Relaxed structures: Ag(111) on NaTaO3(010) (orthorhombic perovskite structure)

The metal film is strained to fit the substrate, and the learned potential PET-MAD placed it. DFT then relaxed the substrate's upper half and the film's two nearest planes, with the rest of the film rigid.

The substrate's slab alone (32 Na, 96 O and 32 Ta atoms), relaxed in r2SCAN+rVV10:
160
Lattice="5.4348 5.5038 0 -10.8696 11.0076 0 0 0 36.1153" pbc="T T F"
Na -1.484 3.98 5.5
Na -6.918 9.484 5.5
Na -1.484 9.484 5.5
Na -6.918 14.988 5.5
O 0.295 2.871 5.948
O -3.243 5.152 5.887
O 2.192 5.152 5.887
O -5.14 8.375 5.948
O 0.295 8.375 5.948
O -8.678 10.656 5.887
O -3.243 10.656 5.887
O -5.14 13.879 5.948
Na -1.618 6.709 6.636
Na 3.817 6.709 6.636
Na -7.053 12.213 6.636
Na -1.618 12.213 6.636
Ta 1.242 4.029 6.962
Ta -4.192 9.533 6.962
Ta 1.242 9.533 6.962
Ta -4.192 15.036 6.962
O -2.585 2.97 7.484
O 2.85 2.97 7.484
O -0.201 5.275 7.498
O -8.02 8.474 7.484
O -2.585 8.474 7.484
O -5.636 10.779 7.498
O -0.201 10.779 7.498
O -5.636 16.283 7.498
O 1.143 3.884 9.1
O -4.291 9.388 9.1
O 1.143 9.388 9.1
O -4.291 14.891 9.1
O -3.809 6.637 9.268
O 1.625 6.637 9.268
O -9.244 12.141 9.268
O -3.809 12.141 9.268
Ta 0.058 0.085 9.435
Ta -5.376 5.589 9.435
Ta 0.058 5.589 9.435
Ta -5.377 11.093 9.435
Ta -2.64 2.81 9.454
Ta -8.075 8.314 9.454
Ta -2.64 8.314 9.454
Ta -8.075 13.818 9.454
O -1.131 1.579 9.598
O -6.566 7.083 9.598
O -1.131 7.083 9.598
O -6.566 12.587 9.598
O -1.525 4.309 9.819
O 3.91 4.309 9.819
O -6.96 9.813 9.819
O -1.525 9.813 9.819
O 2.32 2.685 11.369
Na -0.018 2.945 11.358
O -5.033 5.394 11.372
O 0.402 5.394 11.372
Na -2.691 5.666 11.366
Na 2.743 5.666 11.366
O -3.115 8.188 11.369
O 2.32 8.188 11.369
Na -5.452 8.448 11.358
Na -0.018 8.449 11.358
O -10.468 10.897 11.372
O -5.033 10.897 11.372
Na -8.126 11.17 11.366
Na -2.691 11.17 11.366
O -3.115 13.692 11.369
Na -5.452 13.952 11.358
O -1.141 1.59 13.015
O -1.576 4.342 13.015
O 3.858 4.342 13.015
O -6.576 7.094 13.015
O -1.141 7.094 13.015
O -7.011 9.846 13.015
O -1.577 9.846 13.015
O -6.576 12.598 13.015
Ta 0 0 13.305
Ta -2.717 2.752 13.305
Ta 2.717 2.752 13.305
Ta -5.435 5.504 13.305
Ta 0 5.504 13.305
Ta -8.152 8.256 13.305
Ta -2.717 8.256 13.305
Ta -5.435 11.008 13.305
O 1.137 3.908 13.578
O -3.856 6.663 13.618
O 1.579 6.663 13.618
O -4.297 9.412 13.578
O 1.137 9.412 13.578
O -9.291 12.167 13.618
O -3.856 12.167 13.618
O -4.297 14.916 13.578
Na 0.025 2.593 15.24
O -2.317 2.871 15.237
O -0.4 5.561 15.239
O 5.036 5.561 15.239
Na -5.409 8.097 15.24
Na 0.026 8.096 15.24
O -7.751 8.375 15.237
O -2.316 8.374 15.237
O -5.834 11.065 15.239
O -0.4 11.065 15.239
Na -5.41 13.601 15.24
O -7.751 13.879 15.237
Na -2.734 5.312 15.254
Na 2.701 5.312 15.254
Na -8.168 10.816 15.254
Na -2.734 10.816 15.254
O 1.194 3.949 16.788
O -4.242 9.453 16.788
O 1.193 9.453 16.788
O -4.241 14.957 16.788
O -3.853 6.679 17.008
O 1.581 6.679 17.008
O -9.288 12.183 17.008
O -3.853 12.183 17.009
Ta -5.359 5.448 17.155
Ta 0.076 5.448 17.155
Ta -2.665 8.173 17.173
Ta 2.77 8.173 17.173
Ta -10.794 10.952 17.155
Ta -5.359 10.952 17.155
Ta -8.099 13.678 17.173
Ta -2.664 13.678 17.173
O -1.1 1.613 17.334
O -6.535 7.117 17.335
O -1.1 7.117 17.336
O -6.535 12.621 17.333
O -1.571 4.367 17.513
O 3.864 4.367 17.513
O -7.006 9.872 17.513
O -1.572 9.871 17.513
O -2.92 2.977 19.113
O 2.517 2.977 19.113
O 0.142 5.278 19.124
O -8.354 8.482 19.112
O -2.921 8.482 19.112
O -5.295 10.784 19.124
O 0.139 10.784 19.124
O -5.292 16.286 19.124
Ta -1.459 4.211 19.646
Ta 3.978 4.21 19.646
Ta -6.896 9.719 19.645
Ta -1.464 9.719 19.645
Na 1.17 1.488 19.999
Na -4.286 7.005 19.995
Na 1.156 7 19.997
Na -4.269 12.499 19.997
O -0.512 3.074 20.706
O -2.409 5.365 20.664
O 3.028 5.362 20.665
O -5.95 8.583 20.709
O -0.517 8.585 20.709
O -7.849 10.873 20.661
O -2.416 10.875 20.661
O -5.944 14.08 20.705
Na 1.265 4.214 21.076
Na -4.173 9.724 21.09
Na 1.263 9.722 21.08
Na -4.171 15.223 21.085

The substrate's slab alone (32 Na, 96 O and 32 Ta atoms), relaxed in r2SCAN+rVV10:
160
Lattice="5.4348 5.5038 0 -10.8696 11.0076 0 0 0 36.1153" pbc="T T F"
Na -1.484 3.98 5.5
Na -6.918 9.484 5.5
Na -1.484 9.484 5.5
Na -6.918 14.988 5.5
O 0.295 2.871 5.948
O -3.243 5.152 5.887
O 2.192 5.152 5.887
O -5.14 8.375 5.948
O 0.295 8.375 5.948
O -8.678 10.656 5.887
O -3.243 10.656 5.887
O -5.14 13.879 5.948
Na -1.618 6.709 6.636
Na 3.817 6.709 6.636
Na -7.053 12.213 6.636
Na -1.618 12.213 6.636
Ta 1.242 4.029 6.962
Ta -4.192 9.533 6.962
Ta 1.242 9.533 6.962
Ta -4.192 15.036 6.962
O -2.585 2.97 7.484
O 2.85 2.97 7.484
O -0.201 5.275 7.498
O -8.02 8.474 7.484
O -2.585 8.474 7.484
O -5.636 10.779 7.498
O -0.201 10.779 7.498
O -5.636 16.283 7.498
O 1.143 3.884 9.1
O -4.291 9.388 9.1
O 1.143 9.388 9.1
O -4.291 14.891 9.1
O -3.809 6.637 9.268
O 1.625 6.637 9.268
O -9.244 12.141 9.268
O -3.809 12.141 9.268
Ta 0.058 0.085 9.435
Ta -5.376 5.589 9.435
Ta 0.058 5.589 9.435
Ta -5.377 11.093 9.435
Ta -2.64 2.81 9.454
Ta -8.075 8.314 9.454
Ta -2.64 8.314 9.454
Ta -8.075 13.818 9.454
O -1.131 1.579 9.598
O -6.566 7.083 9.598
O -1.131 7.083 9.598
O -6.566 12.587 9.598
O -1.525 4.309 9.819
O 3.91 4.309 9.819
O -6.96 9.813 9.819
O -1.525 9.813 9.819
O 2.32 2.685 11.369
Na -0.018 2.945 11.358
O -5.033 5.394 11.372
O 0.402 5.394 11.372
Na -2.691 5.666 11.366
Na 2.743 5.666 11.366
O -3.115 8.188 11.369
O 2.32 8.188 11.369
Na -5.452 8.448 11.358
Na -0.018 8.449 11.358
O -10.468 10.897 11.372
O -5.033 10.897 11.372
Na -8.126 11.17 11.366
Na -2.691 11.17 11.366
O -3.115 13.692 11.369
Na -5.452 13.952 11.358
O -1.141 1.59 13.015
O -1.576 4.342 13.015
O 3.858 4.342 13.015
O -6.576 7.094 13.015
O -1.141 7.094 13.015
O -7.011 9.846 13.015
O -1.577 9.846 13.015
O -6.576 12.598 13.015
Ta 0 0 13.305
Ta -2.717 2.752 13.305
Ta 2.717 2.752 13.305
Ta -5.435 5.504 13.305
Ta 0 5.504 13.305
Ta -8.152 8.256 13.305
Ta -2.717 8.256 13.305
Ta -5.435 11.008 13.305
O 1.136 3.907 13.576
O -3.855 6.663 13.619
O 1.58 6.663 13.619
O -4.299 9.411 13.576
O 1.136 9.411 13.576
O -9.29 12.166 13.619
O -3.855 12.166 13.619
O -4.299 14.915 13.576
Na 0.026 2.592 15.24
O -2.318 2.873 15.237
O -0.4 5.564 15.239
O 5.035 5.564 15.239
Na -5.409 8.096 15.24
Na 0.026 8.096 15.24
O -7.753 8.377 15.237
O -2.318 8.377 15.237
O -5.835 11.068 15.239
O -0.4 11.068 15.239
Na -5.409 13.6 15.24
O -7.753 13.881 15.237
Na -2.734 5.311 15.255
Na 2.701 5.311 15.255
Na -8.168 10.815 15.255
Na -2.734 10.815 15.255
O 1.189 3.948 16.793
O -4.246 9.452 16.793
O 1.189 9.452 16.793
O -4.246 14.956 16.793
O -3.851 6.68 17.009
O 1.583 6.68 17.009
O -9.286 12.183 17.009
O -3.852 12.183 17.009
Ta -5.359 5.447 17.156
Ta 0.076 5.447 17.156
Ta -2.66 8.173 17.174
Ta 2.775 8.173 17.174
Ta -10.794 10.95 17.156
Ta -5.359 10.95 17.156
Ta -8.095 13.677 17.174
Ta -2.66 13.677 17.174
O -1.094 1.622 17.334
O -6.529 7.126 17.334
O -1.094 7.126 17.334
O -6.529 12.63 17.334
O -1.579 4.377 17.511
O 3.856 4.377 17.511
O -7.014 9.881 17.511
O -1.579 9.881 17.511
O -2.918 2.98 19.11
O 2.516 2.98 19.11
O 0.124 5.295 19.126
O -8.353 8.484 19.11
O -2.918 8.484 19.11
O -5.311 10.799 19.126
O 0.124 10.799 19.126
O -5.311 16.302 19.126
Ta -1.483 4.235 19.648
Ta 3.952 4.235 19.648
Ta -6.918 9.739 19.648
Ta -1.483 9.739 19.648
Na 1.088 1.558 19.97
Na -4.347 7.062 19.97
Na 1.088 7.062 19.97
Na -4.347 12.566 19.97
O -0.531 3.117 20.726
O -2.435 5.391 20.659
O 2.999 5.391 20.659
O -5.966 8.62 20.726
O -0.531 8.62 20.726
O -7.87 10.895 20.659
O -2.435 10.895 20.659
O -5.966 14.124 20.726
Na -4.212 4.291 21.133
Na 1.223 4.291 21.133
Na -9.646 9.794 21.133
Na -4.212 9.794 21.133

The strained film alone (68 Ag atoms), relaxed in r2SCAN+rVV10:
68
Lattice="5.4348 5.5038 0 -10.8696 11.0076 0 0 0 36.1153" pbc="T T F"
Ag -0.547 2.329 23.244
Ag 2.331 2.653 23.244
Ag -2.145 4.595 23.244
Ag 0.732 4.919 23.244
Ag 3.609 5.243 23.244
Ag -3.743 6.861 23.244
Ag -0.866 7.185 23.244
Ag 2.011 7.509 23.244
Ag -8.219 8.804 23.245
Ag -5.342 9.128 23.244
Ag -2.465 9.451 23.244
Ag 0.412 9.775 23.244
Ag -9.818 11.07 23.244
Ag -6.94 11.394 23.244
Ag -4.063 11.718 23.244
Ag -1.186 12.041 23.244
Ag -5.662 13.984 23.244
Ag -0.489 0.675 25.613
Ag -2.087 2.941 25.613
Ag 0.79 3.265 25.613
Ag -3.686 5.207 25.613
Ag -0.809 5.531 25.613
Ag 2.069 5.855 25.613
Ag -5.284 7.473 25.613
Ag -2.407 7.797 25.613
Ag 0.47 8.121 25.613
Ag -6.883 9.74 25.613
Ag -4.005 10.063 25.613
Ag -1.128 10.387 25.613
Ag -8.481 12.006 25.613
Ag -5.604 12.33 25.613
Ag -2.727 12.653 25.613
Ag -7.202 14.596 25.613
Ag -4.325 14.92 25.613
Ag 0.849 1.619 27.96
Ag -0.75 3.885 27.96
Ag 2.128 4.209 27.96
Ag -5.225 5.828 27.96
Ag -2.348 6.152 27.96
Ag 0.529 6.475 27.96
Ag 3.406 6.799 27.96
Ag -6.824 8.094 27.96
Ag -3.946 8.418 27.96
Ag -1.069 8.742 27.96
Ag 1.808 9.065 27.96
Ag -8.422 10.36 27.96
Ag -5.545 10.684 27.96
Ag -2.668 11.008 27.96
Ag -7.143 12.95 27.96
Ag -4.266 13.274 27.96
Ag -5.865 15.541 27.96
Ag -0.643 2.267 30.313
Ag 2.234 2.59 30.313
Ag -2.241 4.533 30.313
Ag 0.636 4.857 30.313
Ag 3.513 5.18 30.313
Ag -3.84 6.799 30.313
Ag -0.963 7.123 30.313
Ag 1.915 7.447 30.313
Ag -8.315 8.742 30.313
Ag -5.438 9.065 30.313
Ag -2.561 9.389 30.313
Ag 0.316 9.713 30.313
Ag -9.914 11.008 30.313
Ag -7.037 11.332 30.313
Ag -4.16 11.655 30.313
Ag -1.282 11.979 30.313
Ag -5.758 13.922 30.313
